Relaxed surfaces of TiMoN2 (P63/mmc)

Miller indices refer to the conventional cell with roughly a = 2.9 Å, c = 10.5 Å. A slab's termination, or an adsorbate's site, needn't be the most stable one. Unless it was free, the lattice is the bulk crystal's, which may come from another functional.

A (10-11) slab (20 Mo, 40 N and 20 Ti atoms, net moment 1.5 μB), relaxed in r2SCAN:
80
Lattice="5.8481 0 0 1.462 10.8168 0 0 0 27.0097" pbc="T T F"
Ti 5.851 0.59 7.414
N 1.46 6.353 7.632
Mo 2.779 7.947 7.925
Mo 6 7.947 7.928
N 1.465 9.602 7.932
N 4.389 6.541 8.05
N 1.419 1.206 8.506
N 4.434 1.22 8.491
Ti 2.875 5.28 8.645
Ti 5.889 5.263 8.643
N 4.391 9.205 8.601
N 1.481 3.802 9.089
N 4.376 3.83 9.107
Mo 2.926 2.258 9.537
Mo 5.855 2.322 9.642
Ti 2.903 10.158 9.559
Ti 5.869 10.169 9.561
Mo 4.389 7.503 9.975
Mo 1.464 7.599 10.276
N 5.844 5.951 10.539
N 2.93 5.965 10.561
N 2.93 0.419 10.824
N 5.849 0.463 10.89
Ti 1.468 4.511 11.063
Ti 4.389 4.551 11.081
N 3.013 8.633 11.195
N 5.76 8.617 11.209
N 2.917 3.054 11.548
N 5.862 3.088 11.61
Mo 1.473 1.534 11.998
Mo 4.383 1.561 11.978
Ti 1.463 9.575 12.111
Ti 4.385 9.688 12.216
Mo 2.973 6.89 12.581
Mo 5.796 6.886 12.57
N 1.458 5.415 13.039
N 4.386 5.385 13.04
N 5.866 10.651 13.325
N 2.905 10.631 13.369
Ti 2.913 3.928 13.506
Ti 5.859 3.924 13.504
N 1.481 8.039 13.64
N 4.368 8.018 13.685
N 1.466 2.438 13.971
N 4.386 2.467 13.97
Mo 2.976 0.966 14.44
Mo 5.799 0.962 14.429
Ti 5.849 8.981 14.793
Ti 2.923 9.094 14.899
Mo 1.451 6.319 15.012
Mo 4.389 6.292 15.032
N 2.91 4.765 15.4
N 5.855 4.799 15.461
N 1.374 10.037 15.815
N 4.475 10.052 15.8
Ti 1.456 3.342 15.947
Ti 4.383 3.302 15.928
N 2.924 7.39 16.12
N 5.842 7.434 16.185
N 5.843 1.888 16.449
N 2.928 1.902 16.47
Mo 1.46 0.254 16.734
Mo 4.383 0.35 17.034
Mo 2.917 5.531 17.368
Ti 4.365 8.501 17.448
Mo 5.846 5.595 17.473
Ti 1.483 8.512 17.451
N 4.396 4.023 17.903
N 1.443 4.051 17.921
Ti 2.883 2.59 18.366
Ti 5.897 2.573 18.365
N 5.844 9.465 18.408
N 1.505 6.646 18.503
N 4.339 6.632 18.518
N 4.383 1.312 18.96
N 2.922 9.067 19.078
Mo 1.607 10.722 19.085
Mo 4.234 10.722 19.082
N 1.464 1.5 19.377
Ti 2.921 7.263 19.596

A (10-11) slab (10 Mo, 20 N and 10 Ti atoms), relaxed in r2SCAN with the first 16 atoms held:
40
Lattice="2.9241 0 0 1.462 10.8168 0 0 0 27.9248" pbc="T T F"
N 2.924 4.776 11.642
N 1.462 10.085 12.053
Ti 1.462 3.334 12.163
N 2.924 7.399 12.274
N 2.924 1.892 12.684
Mo 1.462 0.382 13.189
Ti 1.462 8.446 13.394
Mo 2.924 5.692 13.599
N 1.462 4.183 14.104
N 2.924 9.492 14.514
Ti 2.924 2.741 14.625
N 1.462 6.806 14.736
N 1.462 1.299 15.146
Mo 1.462 10.606 15.651
Ti 2.924 7.853 15.856
Mo 1.462 5.099 16.061
N 2.924 8.541 7.631
Ti 1.462 9.444 8.491
Mo 2.924 6.931 8.857
N 1.462 5.393 9.111
N 2.924 10.675 9.582
Ti 2.924 4.011 9.768
N 1.462 8.052 9.909
N 1.462 2.575 10.157
Mo 2.924 1.06 10.669
Ti 2.924 9.106 10.984
Mo 1.462 6.299 11.154
N 2.924 3.577 16.481
N 1.462 8.826 17.001
Ti 1.462 2.207 17.183
N 2.924 6.091 17.305
N 2.924 0.758 17.644
Mo 2.924 10.05 18.053
Mo 2.924 4.131 18.404
Ti 1.462 7.275 18.508
N 1.462 2.841 19.279
Ti 2.924 1.361 19.56
N 2.924 7.795 19.744
N 1.462 0.014 20.107
Mo 1.462 9.265 20.166

A (10-13) slab (24 Mo, 48 N and 24 Ti atoms, net moment 2.1 μB), relaxed in r2SCAN:
96
Lattice="5.8481 0 0 1.462 12.9732 0 0 0 27.0163" pbc="T T F"
Ti 5.85 0.111 7.664
N 1.463 11.123 7.972
N 2.925 4.492 8.069
N 5.851 4.516 8.055
N 4.386 10.905 8.175
Ti 4.384 5.93 8.335
Ti 1.464 5.997 8.286
N 2.927 7.474 8.294
N 5.848 7.475 8.299
Mo 1.454 3.003 8.459
Mo 4.404 3 8.471
Mo 1.463 9.077 8.63
Mo 4.386 8.928 8.727
N 1.434 0.743 8.797
N 4.417 0.738 8.799
Ti 2.973 11.486 9.275
Ti 5.8 11.485 9.273
N 2.842 9.566 10.081
N 5.932 9.568 10.082
Mo 2.93 1.161 10.234
N 1.461 5.852 10.216
Mo 5.846 1.197 10.337
Ti 2.91 4.329 10.273
Ti 5.864 4.308 10.251
N 4.39 5.844 10.316
N 1.472 2.753 10.446
N 4.377 2.756 10.459
Mo 2.902 7.406 10.55
Mo 5.873 7.406 10.552
N 4.386 12.08 10.787
N 1.462 12.07 10.878
Ti 4.386 9.971 11.416
Ti 1.463 10.034 11.623
N 1.463 8.009 12.027
N 4.387 7.978 12.023
Mo 2.971 12.63 12.293
Mo 5.802 12.621 12.3
N 2.924 1.25 12.431
N 5.852 1.261 12.48
Ti 1.462 2.884 12.484
Ti 4.382 2.873 12.5
N 2.918 4.375 12.479
N 5.854 4.366 12.473
Mo 4.386 5.916 12.583
Mo 1.459 6.021 12.92
N 3.063 10.569 12.878
N 5.711 10.564 12.88
Ti 2.928 8.527 13.507
Ti 5.845 8.522 13.509
N 3.061 6.485 14.136
N 5.71 6.48 14.138
Mo 1.465 11.028 14.097
Mo 4.386 11.134 14.433
Ti 2.928 1.203 14.516
Ti 5.848 1.191 14.532
N 1.458 2.815 14.536
N 2.918 12.683 14.543
N 5.854 12.674 14.537
N 4.386 2.826 14.586
Mo 2.97 4.428 14.717
Mo 5.801 4.42 14.723
N 1.461 9.04 14.989
N 4.385 9.071 14.994
Ti 1.461 7.015 15.393
Ti 4.386 7.078 15.6
N 1.462 4.979 16.138
N 4.386 4.969 16.229
Mo 2.899 9.643 16.465
Mo 5.87 9.644 16.467
N 2.933 1.32 16.557
N 5.838 1.323 16.57
Mo 1.464 2.879 16.679
N 4.382 11.205 16.7
Ti 5.862 12.721 16.743
Mo 4.381 2.915 16.782
N 1.463 11.197 16.801
Ti 2.908 12.741 16.766
N 2.84 7.481 16.935
N 5.93 7.483 16.935
Ti 2.972 5.564 17.743
Ti 5.799 5.563 17.741
N 2.893 3.338 18.218
N 5.876 3.333 18.22
Mo 4.386 8.121 18.289
Mo 1.461 7.972 18.386
Mo 2.907 1.076 18.545
Mo 5.856 1.073 18.557
N 2.924 9.574 18.717
N 5.845 9.575 18.722
Ti 1.46 11.052 18.73
Ti 4.388 11.119 18.682
N 4.386 6.144 18.841
N 5.848 12.558 18.947
N 1.461 5.926 19.044
N 2.921 12.534 18.962
Ti 1.46 3.964 19.352

A (10-10) slab (10 Mo, 20 N and 10 Ti atoms, net moment 1.5 μB), relaxed in r2SCAN:
40
Lattice="2.9241 0 0 0 10.5163 0 0 0 28.2056" pbc="T T F"
Mo 1.462 7.887 7.676
N 0 6.421 8.133
N 0 9.353 8.133
Ti 1.462 5.347 9.051
Ti 1.462 10.428 9.051
N 0 1.24 9.817
N 0 4.018 9.817
Mo 0 7.887 9.931
Mo 1.462 2.629 10.608
N 1.462 6.496 10.691
N 1.462 9.279 10.691
Ti 0 0.022 11.586
Ti 0 5.236 11.586
N 1.462 1.29 12.392
N 1.462 3.968 12.392
Mo 1.462 7.887 12.53
Mo 0 2.629 13.17
N 0 6.535 13.271
N 0 9.239 13.271
Ti 1.462 0 14.103
Ti 1.462 5.258 14.103
N 0 1.277 14.934
N 0 3.981 14.934
Mo 0 7.887 15.036
Mo 1.462 2.629 15.676
N 1.462 6.548 15.813
N 1.462 9.226 15.813
Ti 0 5.281 16.62
Ti 0 10.494 16.62
N 1.462 1.237 17.515
N 1.462 4.021 17.515
Mo 1.462 7.887 17.597
Mo 0 2.629 18.275
N 0 6.498 18.388
N 0 9.277 18.388
Ti 1.462 0.089 19.155
Ti 1.462 5.17 19.155
N 0 1.163 20.073
N 0 4.095 20.073
Mo 1.462 2.629 20.529

A (10-12) slab (10 Mo, 20 N and 10 Ti atoms), relaxed in r2SCAN:
40
Lattice="2.9241 0 0 0 11.6723 0 0 0 26.4578" pbc="T T F"
N 0 7.575 7.581
N 1.462 4.187 8.316
Mo 0 5.727 8.451
N 1.462 1.231 8.608
Ti 0 2.699 8.622
Ti 1.462 8.284 8.565
Mo 0 11.472 9.247
N 1.462 6.62 9.714
N 0 9.319 9.939
Mo 1.462 4.564 10.536
N 0 2.964 10.596
Ti 1.462 1.44 10.803
Ti 0 7.289 11.021
N 0 11.605 11.242
Mo 1.462 10.032 11.349
N 0 5.385 11.879
N 1.462 8.103 12.291
Mo 0 3.457 12.87
N 1.462 1.876 12.959
Ti 0 0.342 13.229
Ti 1.462 6.178 13.229
N 1.462 10.481 13.499
Mo 0 8.899 13.588
N 1.462 4.254 14.167
N 0 6.972 14.578
Mo 1.462 2.325 15.108
N 0 0.752 15.216
Ti 0 5.068 15.437
Ti 1.462 10.916 15.654
Mo 1.462 7.792 15.922
N 0 9.393 15.862
N 0 3.038 16.519
N 1.462 5.737 16.744
Mo 0 0.884 17.211
Ti 0 9.658 17.836
N 1.462 11.125 17.85
Ti 1.462 4.072 17.892
Mo 0 6.629 18.006
N 1.462 8.169 18.142
N 0 4.782 18.877
